Relaxed point defects in ReW2Rh3 (P21/m)

Each is one defect in a periodic cell, named by the atoms that it adds and removes. Nearby atoms may have rearranged, and its site needn't be the most stable one. Unless it was free, the lattice is the bulk crystal's, which may come from another functional.

One W vacancy (Re8Rh24W15), relaxed in r2SCAN:
47
Lattice="-4.8109 0 8.1782 4.8084 0 8.1934 4.8096 8.7858 0.0076" pbc="T T T"
Rh 1.568 1.098 2.725
Rh 3.254 3.285 2.741
Rh 1.57 5.513 2.725
Rh 3.226 7.693 2.724
W -0.845 1.098 4.049
W 3.984 5.547 4.046
W 0.85 3.303 4.14
W 5.659 7.679 4.147
Rh 1.571 1.098 5.466
Rh 3.256 3.298 5.459
Rh 1.577 5.52 5.456
Rh 3.235 7.691 5.465
W 4.007 1.098 6.808
Re 0.816 3.295 6.816
Re 5.628 3.281 6.82
W -0.788 5.517 6.835
W 4.021 5.465 6.843
Re 0.819 7.702 6.813
Re 5.625 7.687 6.824
W -0.765 1.098 6.879
Rh -3.222 1.098 8.184
Rh 1.602 1.098 8.18
Rh -1.602 3.302 8.181
Rh 3.211 3.294 8.2
Rh 1.586 5.488 8.18
Rh 6.396 5.495 8.188
Rh 3.207 7.68 8.189
Rh 8.02 7.689 8.208
W 0.777 3.278 9.526
W 5.584 3.296 9.534
W 0.774 7.687 9.526
W 5.586 7.704 9.533
Re -0.847 1.098 9.556
Re 4.002 1.098 9.558
Re -0.833 5.469 9.557
Re 3.976 5.514 9.564
Rh 1.586 1.098 10.909
Rh 3.224 3.29 10.91
Rh 1.569 5.47 10.91
Rh 3.253 7.698 10.927
W 3.983 5.435 12.232
W 0.733 3.235 12.329
W 5.543 7.747 12.337
Rh 1.576 5.462 13.641
Rh 3.255 7.684 13.645
Rh 1.613 1.098 13.665
Rh 3.234 3.291 13.65

One Re vacancy (Re7Rh24W16), relaxed in r2SCAN:
47
Lattice="-4.8109 0 8.1782 4.8084 0 8.1934 4.8096 8.7858 0.0076" pbc="T T T"
Rh 1.553 1.098 2.721
Rh 3.251 3.269 2.71
Rh 1.576 5.508 2.709
Rh 3.235 7.684 2.719
W -0.822 1.098 4.056
W 0.829 3.29 4.129
W 3.967 5.456 4.053
W 5.639 7.693 4.137
Rh 1.579 1.098 5.466
Rh 3.234 3.296 5.481
Rh 1.572 5.489 5.468
Rh 3.234 7.684 5.465
Re 0.814 3.276 6.83
Re 5.633 3.295 6.811
W -0.79 5.465 6.849
Re 0.823 7.688 6.803
Re 5.623 7.706 6.838
W -0.807 1.098 6.88
W 4.05 1.098 6.852
W 4.019 5.517 6.856
Rh -3.227 1.098 8.174
Rh 1.619 1.098 8.174
Rh -1.584 3.295 8.193
Rh 3.218 3.301 8.199
Rh 1.591 5.465 8.19
Rh 6.401 5.517 8.198
Rh 3.226 7.687 8.201
Rh 8.028 7.681 8.206
W 0.728 3.28 9.507
W 5.604 3.289 9.525
W 0.794 7.693 9.518
W 5.537 7.702 9.515
Re 3.976 1.098 9.563
Re -0.81 5.515 9.557
Re 4 5.467 9.564
Rh 1.584 1.098 10.914
Rh 3.233 3.298 10.905
Rh 1.574 5.474 10.895
Rh 3.25 7.713 10.896
W -0.87 1.098 12.218
W 3.966 5.527 12.239
W 0.833 3.285 12.313
W 5.643 7.698 12.321
Rh 1.578 1.098 13.66
Rh 3.232 3.299 13.651
Rh 1.571 5.494 13.653
Rh 3.233 7.686 13.667

One Rh vacancy (Re8Rh23W16), relaxed in r2SCAN:
47
Lattice="-4.8109 0 8.1782 4.8084 0 8.1934 4.8096 8.7858 0.0076" pbc="T T T"
Rh 3.175 3.277 2.722
Rh 1.574 5.507 2.718
Rh 3.23 7.685 2.724
W -0.795 1.098 4.048
W 0.867 3.278 4.136
W 3.978 5.491 4.056
W 5.677 7.705 4.144
Rh 1.584 1.098 5.475
Rh 3.229 3.292 5.472
Rh 1.575 5.487 5.466
Rh 3.238 7.681 5.469
W -0.777 1.098 6.834
Re 0.816 3.294 6.825
Re 5.628 3.296 6.823
W -0.781 5.49 6.846
Re 0.819 7.686 6.815
Re 5.626 7.688 6.832
W 4.039 1.098 6.859
W 4.029 5.492 6.854
Rh -3.211 1.098 8.178
Rh 1.598 1.098 8.2
Rh -1.603 3.286 8.195
Rh 3.209 3.303 8.198
Rh 1.592 5.498 8.189
Rh 6.401 5.484 8.197
Rh 3.206 7.696 8.203
Rh 8.019 7.679 8.206
W 0.771 3.298 9.526
W 5.602 3.263 9.543
W 0.792 7.719 9.535
W 5.58 7.685 9.534
Re -0.838 1.098 9.565
Re 3.991 1.098 9.563
Re -0.822 5.497 9.559
Re 3.988 5.485 9.567
Rh 1.57 1.098 10.911
Rh 3.229 3.297 10.91
Rh 1.573 5.475 10.904
Rh 3.173 7.705 10.907
W -0.874 1.098 12.215
W 3.977 5.491 12.242
W 0.825 3.286 12.324
W 5.634 7.696 12.331
Rh 1.587 1.098 13.648
Rh 3.237 3.302 13.655
Rh 1.574 5.496 13.652
Rh 3.228 7.69 13.657
